Relaxed structures from a DFT study of these cases:
- C on O's site with added F near the interface of amorphous Al2O3 on amorphous InGaZnO4
- C on O's site near the interface of amorphous Al2O3 on amorphous InGaZnO4

They can include metastable forms and reference structures, such as a clean host or a free molecule. Learned potentials proposed many of the starting structures, and made any amorphous part.

A periodic cell (Al52CFGa20In20O157Zn20, charge +3), relaxed in HSE06:
271
Lattice="11 0 0 0 11 0 0 0 25.6374" pbc="T T T"
O 7.595 9.415 0.227
O 0.276 9.86 0.222
Ga 8.288 3.606 0.294
Zn 6.908 0.195 0.509
In 2.585 3.877 0.509
Zn 3.549 0.484 0.632
O 5.666 7.201 0.678
O 9.005 5.187 0.987
Ga 5.709 5.296 0.988
In 10.941 6.056 1.007
In 9.437 8.977 0.976
O 1.38 7.65 1.125
O 5.915 3.132 1.178
In 3.548 7.436 1.151
O 3.872 5.303 1.362
Zn 10.943 2.852 1.635
O 0.419 0.92 1.72
O 3.123 2.113 1.667
O 9.034 2.561 1.676
O 3.344 9.863 1.724
Zn 1.481 9.583 1.78
O 0.9 4.476 2.137
O 5.949 0.17 2.261
O 9.717 7.393 2.425
Ga 5.811 1.98 2.54
O 8.973 10.332 2.563
O 6.42 5.556 2.76
Zn 8.47 5.636 2.812
Ga 10.497 0.199 3.094
O 4.219 7.689 3.168
Ga 2.89 1.913 3.459
O 0.543 9.652 3.512
Zn 8.794 2.681 3.584
In 4.148 9.81 3.638
Zn 4.944 4.618 3.743
Ga 10.804 7.89 3.822
O 7.092 1.829 3.932
O 4.647 2.591 3.867
Ga 1.405 4.868 3.886
O 1.227 6.741 3.887
In 7.429 10.707 3.882
In 6.056 7.288 4.132
O 1.634 2.951 4.218
O 9.238 4.43 4.196
O 2.926 0.364 4.5
O 10.107 1.279 4.516
O 3.235 5.071 4.527
O 5.97 9.41 4.544
Zn 3.049 7.049 4.678
O 7.862 6.935 4.991
Zn 1.519 9.909 5.215
O 6.176 4.342 5.339
Ga 5.896 2.518 5.479
Zn 0.134 2.825 5.506
O 3.096 8.848 5.46
O 10.483 8.128 5.58
O 0.812 4.767 5.779
O 8.369 10.165 5.782
In 8.224 5 5.868
O 4.96 6.846 5.924
In 2.754 3.879 6.227
Zn 0.172 6.463 6.406
O 7.138 1.675 6.497
O 4.32 2.343 6.549
In 9.845 0.444 6.591
In 8.633 8.146 6.62
Zn 3.016 0.858 6.673
O 0.704 10.459 6.862
O 1.592 2.275 6.966
O 9.818 2.521 6.977
In 4.579 8.535 6.967
Zn 5.631 5.373 7.085
O 4.769 10.615 7.245
O 9.354 6.218 7.254
In 6.876 10.791 7.259
O 7.36 4.458 7.718
O 1.311 7.338 7.721
O 6.802 8.711 7.742
O 3.956 4.484 7.819
Ga 0.662 9.03 8.073
O 8.571 0.395 8.355
In 7.954 2.538 8.362
Ga 4.394 2.665 8.518
In 0.196 2.809 8.542
O 9.86 8.865 8.524
Zn 8.568 5.484 8.922
O 5.62 6.293 8.895
O 3.327 1.054 8.961
O 5.993 1.889 8.956
Zn 1.157 5.972 9.103
O 4.148 8.843 9.093
Ga 4.576 10.716 9.16
O 9.44 3.781 9.477
O 1.417 4.092 9.538
Ga 4.223 5.348 9.523
O 0.044 1.05 9.591
O 1.555 9.513 9.649
In 6.26 8.096 9.725
O 2.859 6.429 9.967
Zn 1.796 0.439 10.091
O 4.165 3.606 10.193
O 8.221 7.002 10.173
Ga 9.791 8.001 10.154
Ga 2.769 8.241 10.224
In 9.366 0.158 10.299
O 5.922 10.451 10.374
O 0.098 6.823 10.542
O 8.172 1.759 10.741
Zn 6.268 1.535 10.828
Ga 2.462 3.447 10.963
O 9.677 9.428 11.392
O 1.955 1.787 11.538
In 9.439 3.223 11.551
C 5.679 7.609 11.806
F 3.325 10.274 11.888
Zn 7.87 6.353 12.03
O 2.496 7.892 12.024
O 5.799 6.414 12.138
In 1.217 6.18 12.185
O 2.678 4.688 12.264
O 5.306 1.438 12.444
O 10.918 4.421 12.376
O 8.096 4.551 12.433
Zn 5.33 10.495 12.439
O 5.478 8.5 12.707
O 10.132 1.443 12.788
Ga 0.97 1.433 13.038
Ga 2.176 9.259 13.15
Ga 9.736 8.97 13.219
O 8.232 7.862 13.263
O 0.403 8.175 13.593
Zn 3.568 4.286 13.823
O 1.47 10.831 13.836
Ga 5.914 2.286 13.892
O 7.717 2.446 14.124
O 5.483 4.085 14.078
Al 0.152 4.223 14.111
Al 8.024 4.198 14.13
O 6.385 10.304 14.227
O 1.121 2.764 14.281
Ga 6.825 8.521 14.29
O 1.074 5.726 14.353
O 9.476 10.042 14.668
In 9.241 1.142 14.793
O 3.043 9.101 14.84
O 9.6 4.072 14.905
O 7.432 5.606 15.054
O 3.827 5.879 15.155
Al 0.593 7.275 15.154
Al 5.622 5.475 15.303
O 5.596 7.513 15.377
O 5.326 1.577 15.522
Al 3.696 7.615 15.638
Al 1.981 10.441 15.585
O 3.063 3.544 15.738
Al 6.212 0.047 15.817
O 10.033 7.364 15.922
Al 1.339 2.555 16.095
Al 2.283 5.213 16.092
O 7.884 8.406 16.115
O 2.237 1.043 16.215
O 1.976 7.087 16.221
O 0.514 9.596 16.239
O 7.874 0.366 16.335
O 10.498 1.958 16.32
Al 8.435 6.571 16.265
Al 9.663 9.143 16.271
O 0.681 4.28 16.418
Al 4.55 2.897 16.494
Al 9.81 3.636 16.731
O 5.638 4.304 16.736
O 5.452 9.796 16.807
Al 6.324 8.164 17.038
O 7.986 2.93 17.247
O 8.95 5.172 17.255
O 4.066 7.749 17.447
O 6.91 6.466 17.453
O 2.706 10.168 17.535
Al 7.206 4.502 17.605
Al 7.875 1.289 17.838
O 2.585 5.24 17.863
O 4.226 2.05 17.965
Al 4.182 9.429 17.954
Al 0.94 9.617 17.97
Al 2.611 1.079 18.109
O 1.51 2.538 18.053
Al 2.648 6.936 18.313
O 10.019 9.209 18.262
O 10.297 3.499 18.54
Al 1.14 4.332 18.52
O 6.436 0.601 18.638
O 1.304 8.063 18.643
O 0.853 0.184 18.793
O 9.317 0.908 18.78
Al 10.896 1.824 18.759
O 0.119 5.774 18.841
O 6.717 8.555 18.752
Al 9.444 5.066 19.204
Al 7.237 6.85 19.238
Al 10.699 7.431 19.29
O 7.447 4.8 19.358
O 8.972 6.903 19.379
Al 5.084 1.566 19.48
Al 9.451 10.343 19.582
O 4.534 9.399 19.685
O 3.33 0.855 19.826
Al 6.366 10.02 19.828
O 3.398 6.802 19.939
O 1.857 4.242 20.281
O 5.964 2.842 20.447
O 5.929 6.432 20.378
O 0.484 1.864 20.474
O 7.995 10.229 20.495
Al 0.987 0.137 20.702
Al 6.146 4.655 20.787
Al 4.815 7.787 20.759
O 5.554 0.407 20.891
O 9.773 4.718 20.92
O 2.105 9.741 20.861
Al 2.931 5.474 21.004
O 0.115 7.464 21.005
O 10.464 10.274 20.99
Al 3.753 10.51 20.961
Al 1.321 3.013 21.439
O 6.193 8.833 21.451
O 4.354 4.592 21.635
Al 6.589 1.707 21.801
Al 0.062 5.758 21.799
Al 1.693 8.134 21.759
O 1.82 6.244 22.141
O 3.616 8.197 22.054
Al 7.604 9.637 22.12
O 8.264 2.339 22.203
O 7.193 4.852 22.294
Al 8.884 4.188 22.37
O 0.983 0.409 22.511
O 2.685 2.44 22.485
O 0.423 3.94 22.604
O 3.855 10.934 22.748
Al 10.617 10.179 22.821
Al 4.125 3.379 22.913
O 9.063 9.043 22.95
O 7.009 0.115 23.004
O 5.603 2.417 23.119
O 9.781 5.896 23.074
Al 2.441 0.835 23.288
O 0.788 8.817 23.258
Al 6.594 5.728 23.708
O 5.051 6.431 23.685
Al 9.276 7.425 23.715
Al 4.154 7.888 23.676
Al 5.352 10.817 23.687
Al 8.707 1.676 23.801
O 9.992 0.477 24.148
O 9.32 3.48 24.175
O 7.596 7.127 24.211
O 5.379 9.124 24.234
Al 0.105 3.859 24.297
O 4.047 3.444 24.694
O 2.862 8.051 24.834
O 2.132 0.501 24.948
Al 5.708 2.628 25.001
Al 1.07 8.362 24.983
O 7.517 1.915 25.131
O 6.668 4.558 25.088
O 5.19 0.788 25.183
O 1.052 5.055 25.16
O 10.296 7.611 25.166
Al 6.544 8.186 25.184
O 0.551 2.524 25.355
Al 0.424 0.697 25.474

A periodic cell (Al52CFGa20In20O157Zn20, charge +3), relaxed in HSE06:
271
Lattice="11 0 0 0 11 0 0 0 25.6374" pbc="T T T"
O 7.577 9.421 0.246
O 0.244 9.874 0.223
Ga 8.258 3.606 0.339
In 2.551 3.881 0.52
Zn 6.874 0.184 0.568
Zn 3.516 0.511 0.629
O 5.644 7.199 0.666
O 8.989 5.19 1.006
Ga 5.679 5.3 1.002
In 10.931 6.063 1.004
In 9.421 8.993 1.001
In 3.521 7.441 1.133
O 1.363 7.671 1.115
O 5.924 3.099 1.214
O 3.843 5.314 1.334
O 0.385 0.921 1.726
O 3.101 2.124 1.668
O 9.016 2.553 1.701
Zn 10.924 2.855 1.66
O 3.34 9.865 1.68
Zn 1.476 9.616 1.763
O 0.901 4.474 2.117
O 5.924 0.144 2.343
O 9.744 7.406 2.408
Ga 5.829 1.968 2.598
O 8.937 10.329 2.61
O 6.409 5.526 2.749
Zn 8.487 5.672 2.843
Ga 10.474 0.199 3.111
O 4.241 7.703 3.123
Ga 2.899 1.929 3.464
O 0.558 9.672 3.493
Zn 8.802 2.673 3.616
In 4.197 9.839 3.566
Zn 4.978 4.585 3.788
O 1.261 6.725 3.813
Ga 10.863 7.896 3.783
O 4.651 2.576 3.902
Ga 1.424 4.857 3.87
O 7.103 1.817 3.992
In 7.436 10.703 4.006
In 6.061 7.257 4.078
O 1.618 2.955 4.192
O 9.275 4.423 4.19
O 2.967 0.377 4.477
O 10.118 1.282 4.537
O 3.256 5.073 4.519
Zn 3.056 7.053 4.616
O 5.959 9.363 4.584
O 7.926 6.931 4.829
Zn 1.582 9.985 5.172
O 6.205 4.317 5.34
O 3.11 8.843 5.366
Zn 0.163 2.85 5.506
O 10.547 8.121 5.537
Ga 5.917 2.503 5.552
O 0.851 4.791 5.771
In 8.211 5.029 5.819
O 8.403 10.202 5.849
O 5.017 6.809 5.905
In 2.795 3.954 6.265
Zn 0.176 6.462 6.396
In 8.678 8.163 6.498
In 9.895 0.468 6.634
O 7.125 1.61 6.577
O 4.347 2.458 6.615
Zn 3.099 0.925 6.71
In 4.711 8.638 6.734
O 0.765 10.481 6.834
O 1.634 2.345 6.986
O 9.858 2.576 6.969
Zn 5.615 5.418 7.175
O 9.341 6.243 7.195
O 4.776 10.669 7.159
In 6.959 10.777 7.543
O 6.848 8.621 7.565
O 7.337 4.542 7.668
O 1.346 7.303 7.708
O 3.916 4.58 7.93
Ga 0.731 9.023 8.006
In 7.995 2.613 8.292
O 8.732 0.491 8.431
O 9.921 8.816 8.389
In 0.241 2.89 8.541
Ga 4.388 2.763 8.637
O 3.405 1.103 8.922
Zn 8.487 5.587 8.864
O 4.226 8.744 8.938
O 6.068 2.23 9.051
Zn 1.157 6.01 9.105
O 5.654 6.248 9.105
Ga 4.507 10.627 9.084
O 9.414 3.902 9.379
O 0.165 1.16 9.616
In 6.337 8.132 9.57
O 1.599 9.533 9.588
O 1.352 4.163 9.703
Ga 4.162 5.407 9.66
O 6.258 10.444 9.678
Ga 9.806 8.025 10.032
Zn 1.893 0.487 10.065
O 2.793 6.523 10.141
O 8.181 7.07 10.175
Ga 2.909 8.4 10.236
O 4.032 3.68 10.336
In 9.548 0.256 10.446
O 10.976 6.725 10.562
Zn 6.385 1.384 10.701
O 8.248 1.794 10.812
F 3.765 10.27 11.012
Ga 2.333 3.442 11.168
O 9.565 9.365 11.242
In 9.323 3.416 11.394
O 2.119 1.685 11.625
O 5.664 8.473 11.633
In 1.399 6.313 12.033
Zn 8.42 6.592 12.133
O 2.615 8.098 12.07
O 5.215 6.41 12.232
O 5.442 1.164 12.309
O 0.053 3.367 12.383
Zn 5.363 10.298 12.449
O 2.641 4.7 12.513
O 8.257 4.779 12.482
C 5.684 7.511 12.535
O 10.255 0.388 12.662
Ga 0.872 1.319 12.923
Ga 9.838 9.459 13.143
Zn 4.359 4.857 13.333
O 8.458 8.045 13.342
Ga 2.05 9.186 13.366
O 0.154 5.725 13.619
O 0.383 8.354 13.565
Ga 6.053 2.059 13.744
O 7.884 2.259 13.895
O 5.92 3.891 13.854
O 1.777 10.887 13.859
Al -0.001 3.986 14.122
Al 7.796 4.144 14.08
Ga 6.778 8.244 14.115
O 6.275 10.036 14.176
O 0.573 2.249 14.461
Al 0.404 7.012 14.774
In 9.37 1.138 14.905
O 3.137 9.091 14.925
O 9.518 10.069 14.865
O 9.393 3.904 14.982
O 7.433 5.699 15.05
O 4.12 5.756 15.229
O 5.332 1.449 15.368
O 1.992 6.761 15.442
O 5.633 7.598 15.52
Al 3.667 7.524 15.584
Al 2.081 10.453 15.648
O 3.094 3.395 15.72
Al 6.184 10.916 15.725
O 0.778 4.298 15.837
Al 5.801 5.728 15.867
O 10.171 7.26 15.946
Al 2.454 5.045 15.973
Al 1.368 2.534 16.077
Al 8.565 6.526 16.213
O 7.772 0.383 16.294
O 2.257 1.039 16.301
O 8.072 8.293 16.325
Al 9.827 9.041 16.304
O 0.604 9.626 16.302
Al 4.578 2.747 16.395
O 10.463 1.931 16.641
O 5.706 4.13 16.735
Al 9.625 3.545 16.78
O 5.489 9.765 16.874
Al 6.481 8.237 17.063
O 8.851 5.14 17.288
O 7.97 2.844 17.378
O 3.828 7.687 17.393
O 6.66 6.361 17.457
O 2.764 10.187 17.604
Al 7.174 4.375 17.723
O 2.438 5.27 17.755
Al 7.83 1.168 17.855
O 4.289 1.979 17.934
O 1.537 2.639 18.018
Al 4.181 9.329 17.954
Al 1.025 9.626 18.015
Al 2.628 1.109 18.133
O 10.099 9.15 18.349
Al 2.631 6.864 18.438
O 10.322 3.567 18.519
Al 10.855 1.81 18.606
O 1.323 8.011 18.59
O 6.431 0.521 18.709
Al 1.139 4.327 18.656
O 0.877 0.222 18.774
O 9.286 0.84 18.791
O 6.683 8.48 18.805
O 0.119 5.789 18.889
Al 9.446 5.085 19.224
Al 7.175 6.771 19.256
O 8.925 6.881 19.322
Al 10.667 7.468 19.262
O 7.413 4.789 19.421
Al 5.084 1.529 19.495
Al 9.44 10.303 19.615
O 4.509 9.348 19.701
O 3.322 0.892 19.86
Al 6.34 9.979 19.87
O 3.412 6.72 19.994
O 1.873 4.245 20.34
O 0.451 1.91 20.394
O 5.902 6.4 20.441
O 5.945 2.817 20.472
O 7.981 10.155 20.515
Al 0.955 0.191 20.677
Al 4.809 7.771 20.812
O 2.063 9.764 20.841
O 5.526 0.372 20.925
Al 6.11 4.625 20.861
O 9.742 4.735 20.934
O 0.085 7.493 20.987
O 10.451 10.304 21.011
Al 3.725 10.507 20.966
Al 2.919 5.461 21.124
Al 1.271 2.984 21.459
O 6.166 8.814 21.494
O 4.343 4.566 21.705
Al 6.577 1.679 21.826
Al 0.018 5.789 21.806
Al 1.646 8.172 21.773
O 3.569 8.212 22.055
O 8.246 2.334 22.221
O 1.766 6.271 22.174
Al 7.584 9.62 22.153
O 7.173 4.834 22.338
Al 8.871 4.186 22.397
O 0.952 0.476 22.485
O 2.652 2.448 22.509
O 0.371 3.932 22.607
Al 10.596 10.219 22.83
O 3.82 10.928 22.764
O 6.993 0.108 23.015
Al 4.108 3.335 22.958
O 9.051 9.053 22.972
O 5.581 2.371 23.146
O 9.751 5.914 23.079
Al 2.41 0.837 23.293
O 0.771 8.867 23.261
O 5.028 6.454 23.649
Al 6.563 5.733 23.735
Al 9.249 7.436 23.737
Al 4.132 7.913 23.678
Al 5.329 10.833 23.699
Al 8.688 1.69 23.827
O 9.978 0.495 24.152
O 9.292 3.49 24.196
O 7.569 7.135 24.224
O 5.361 9.136 24.242
Al 0.079 3.862 24.309
O 4.034 3.415 24.727
O 2.832 8.063 24.82
O 2.094 0.5 24.947
Al 5.699 2.611 25.042
Al 1.043 8.381 24.987
O 6.628 4.556 25.111
O 1.032 5.066 25.146
O 5.18 0.775 25.216
O 7.502 1.91 25.157
O 10.281 7.623 25.169
Al 6.525 8.2 25.197
O 0.529 2.533 25.369
Al 0.394 0.71 25.491

A periodic cell (Al52Ga20In20O158Zn20), relaxed in r2SCAN:
270
Lattice="11 0 0 0 11 0 0 0 25.6374" pbc="T T T"
O 7.602 9.447 0.211
O 0.325 9.885 0.199
Ga 8.289 3.649 0.325
Zn 6.953 0.243 0.521
In 2.575 3.898 0.52
Zn 3.59 0.485 0.683
O 5.677 7.194 0.675
O 8.963 5.239 1.038
Ga 5.718 5.288 1.019
In 10.925 6.08 1.04
In 9.463 9.016 0.975
O 1.377 7.674 1.13
O 5.916 3.168 1.171
In 3.556 7.467 1.188
O 3.871 5.322 1.373
O 0.479 0.951 1.729
O 3.187 2.134 1.692
O 9.072 2.574 1.653
Zn 10.975 2.877 1.69
O 3.361 9.85 1.731
Zn 1.489 9.598 1.804
O 0.938 4.511 2.11
O 5.926 0.222 2.216
O 9.726 7.439 2.449
Ga 5.738 2.03 2.547
O 8.996 10.448 2.453
O 6.424 5.555 2.776
Zn 8.473 5.719 2.913
Ga 10.522 0.245 3.102
O 4.23 7.715 3.199
Ga 2.853 1.951 3.486
O 0.544 9.686 3.528
Zn 8.774 2.728 3.563
In 4.126 9.837 3.707
Zn 4.951 4.698 3.788
O 1.264 6.768 3.847
Ga 10.834 7.911 3.849
In 7.438 10.771 3.786
O 7.062 1.905 3.905
O 4.608 2.653 3.905
Ga 1.417 4.895 3.893
O 1.532 2.979 4.148
O 9.304 4.436 4.221
In 6.09 7.355 4.167
O 2.893 0.408 4.527
O 10.089 1.348 4.489
O 3.231 5.08 4.564
O 5.995 9.499 4.579
Zn 3.067 7.07 4.722
O 7.939 6.892 4.927
Zn 1.521 9.959 5.256
O 6.185 4.397 5.378
Ga 5.828 2.58 5.489
Zn 0.086 2.919 5.485
O 3.074 8.861 5.51
O 10.55 8.153 5.62
O 8.447 10.193 5.642
O 0.826 4.828 5.806
In 8.251 4.942 5.931
O 4.942 6.886 5.911
In 2.755 3.978 6.346
In 9.854 0.517 6.55
O 7.082 1.754 6.499
Zn 0.193 6.496 6.482
O 4.288 2.425 6.621
In 8.647 8.169 6.563
Zn 2.989 0.9 6.759
O 9.743 2.641 6.947
O 0.726 10.54 6.902
O 1.546 2.335 6.95
In 6.824 10.773 6.969
Zn 5.63 5.456 7.104
In 4.47 8.472 7.141
O 4.718 10.631 7.247
O 9.355 6.24 7.285
O 6.836 8.768 7.626
O 1.365 7.409 7.748
O 7.274 4.495 7.838
O 4.004 4.593 7.934
Ga 0.682 9.097 8.098
O 8.498 0.389 8.239
In 7.903 2.519 8.388
In 0.163 2.91 8.521
Ga 4.374 2.779 8.623
O 9.866 8.951 8.578
O 5.473 6.662 8.754
Zn 8.572 5.518 8.946
O 3.311 1.151 8.986
O 5.886 1.762 9.034
Zn 1.238 6.008 9.113
Ga 4.724 10.928 9.156
O 4.191 9.034 9.252
O 9.431 3.842 9.481
O 1.481 4.123 9.523
O 10.987 1.156 9.615
Ga 4.34 5.529 9.679
In 6.37 8.342 9.669
O 1.545 9.614 9.673
Zn 1.756 0.544 10.031
O 2.873 6.561 10.02
In 9.351 0.039 10.132
O 8.112 7.084 10.15
Ga 9.775 7.989 10.158
O 4.212 3.727 10.297
Ga 2.783 8.368 10.307
O 0.023 6.746 10.488
O 6.017 10.397 10.493
O 8.227 1.741 10.631
Zn 6.388 1.51 10.916
Ga 2.454 3.551 11.032
O 5.551 5.966 11.446
O 9.638 9.392 11.397
O 2.001 1.831 11.544
In 9.494 3.178 11.518
O 5.26 7.393 11.619
Zn 7.688 6.28 11.915
O 2.347 8.164 12.088
In 1.133 6.333 12.229
O 0.012 4.355 12.311
O 2.671 4.885 12.259
O 5.282 1.57 12.408
O 8.132 4.543 12.399
Zn 5.007 10.644 12.444
O 10.137 1.416 12.784
Ga 0.991 1.364 13.013
O 5.133 7.535 13.024
Ga 2.996 9.619 13.039
Zn 4.301 5.223 13.058
O 8.015 7.825 13.102
Ga 9.623 8.834 13.188
O 0.027 7.692 13.553
O 1.545 10.746 13.719
Ga 5.878 2.381 13.882
Al 0.185 4.11 14.036
O 5.683 4.237 13.999
O 7.702 2.434 14.103
Al 8.015 4.204 14.111
Ga 6.571 8.384 14.06
O 6.255 10.185 14.092
O 1.089 2.645 14.312
O 1.157 5.528 14.434
O 9.503 9.941 14.637
In 9.246 1.086 14.755
O 9.624 4.031 14.866
O 3.108 9.117 14.925
O 7.488 5.619 15.089
O 3.897 5.843 15.117
Al 0.547 7.056 15.137
Al 5.677 5.472 15.418
O 5.619 7.509 15.443
O 5.295 1.549 15.452
Al 1.897 10.381 15.458
Al 3.677 7.581 15.65
Al 6.162 10.98 15.687
O 3.021 3.431 15.855
Al 2.333 5.105 15.974
Al 1.381 2.481 16.11
O 10.102 7.263 16.075
O 7.808 0.321 16.244
O 2.208 0.916 16.227
O 1.985 7.045 16.157
O 7.986 8.36 16.216
O 10.478 1.877 16.335
Al 8.466 6.542 16.331
Al 9.706 9.057 16.264
O 0.502 9.602 16.275
Al 4.508 2.815 16.501
O 0.662 4.193 16.513
Al 9.836 3.575 16.712
O 5.646 4.207 16.734
O 5.479 9.783 16.8
Al 6.408 8.181 17.022
O 7.969 2.844 17.24
O 8.935 5.088 17.273
O 6.873 6.409 17.456
O 4.055 7.714 17.452
Al 7.212 4.406 17.62
O 2.733 10.146 17.712
Al 7.859 1.192 17.788
O 2.602 5.206 17.807
O 4.249 1.93 17.968
Al 4.218 9.382 17.96
Al 0.985 9.58 17.998
Al 2.613 0.993 18.135
O 1.511 2.448 18.083
Al 2.659 6.884 18.287
O 10.062 9.119 18.346
Al 1.149 4.287 18.44
O 10.268 3.428 18.556
O 1.32 7.995 18.622
O 6.454 0.533 18.669
O 0.813 0.13 18.846
O 9.299 0.822 18.752
Al 10.879 1.767 18.764
O 0.12 5.721 18.848
O 6.728 8.52 18.764
Al 9.455 5.001 19.196
Al 7.223 6.8 19.227
Al 10.688 7.402 19.244
O 7.428 4.734 19.367
O 8.959 6.834 19.355
Al 5.09 1.509 19.503
Al 9.474 10.288 19.611
O 4.56 9.363 19.708
Al 6.385 9.983 19.844
O 3.313 0.848 19.899
O 3.41 6.769 19.927
O 1.871 4.202 20.248
O 5.929 6.396 20.381
O 0.449 1.84 20.503
O 5.962 2.798 20.458
O 8.009 10.18 20.523
Al 0.989 0.122 20.728
Al 6.141 4.617 20.785
Al 4.819 7.753 20.766
O 5.565 0.363 20.915
O 9.763 4.689 20.925
O 2.093 9.707 20.864
Al 2.924 5.441 20.974
O 0.092 7.453 20.98
O 10.458 10.278 21.047
Al 3.748 10.464 20.982
Al 1.321 3 21.423
O 6.209 8.779 21.484
O 4.353 4.571 21.614
Al 1.677 8.113 21.747
Al 6.593 1.672 21.822
Al 0.049 5.752 21.778
O 1.815 6.227 22.11
O 3.615 8.188 22.052
Al 7.606 9.611 22.149
O 8.269 2.324 22.221
O 7.19 4.838 22.292
Al 8.877 4.176 22.377
O 1.014 0.386 22.545
O 2.691 2.437 22.483
O 0.442 3.941 22.6
O 3.861 10.91 22.768
Al 4.125 3.381 22.914
Al 10.628 10.178 22.859
O 7 0.095 23.02
O 9.069 9.047 22.99
O 5.609 2.426 23.119
O 9.778 5.899 23.067
Al 2.469 0.844 23.308
O 0.789 8.79 23.258
O 5.033 6.397 23.647
Al 6.59 5.727 23.703
Al 9.278 7.421 23.732
Al 4.156 7.868 23.676
Al 5.352 10.796 23.72
Al 8.738 1.702 23.831
O 10.014 0.499 24.172
O 9.335 3.5 24.181
O 7.588 7.13 24.209
O 5.378 9.101 24.247
Al 0.123 3.892 24.298
O 4.046 3.462 24.691
O 2.869 8.041 24.832
O 2.181 0.546 24.977
Al 5.713 2.647 25
Al 1.086 8.357 24.992
O 7.525 1.934 25.135
O 6.678 4.56 25.073
O 1.04 5.12 25.14
O 5.196 0.804 25.183
O 10.296 7.621 25.174
Al 6.56 8.197 25.21
O 0.586 2.564 25.365
Al 0.469 0.729 25.499
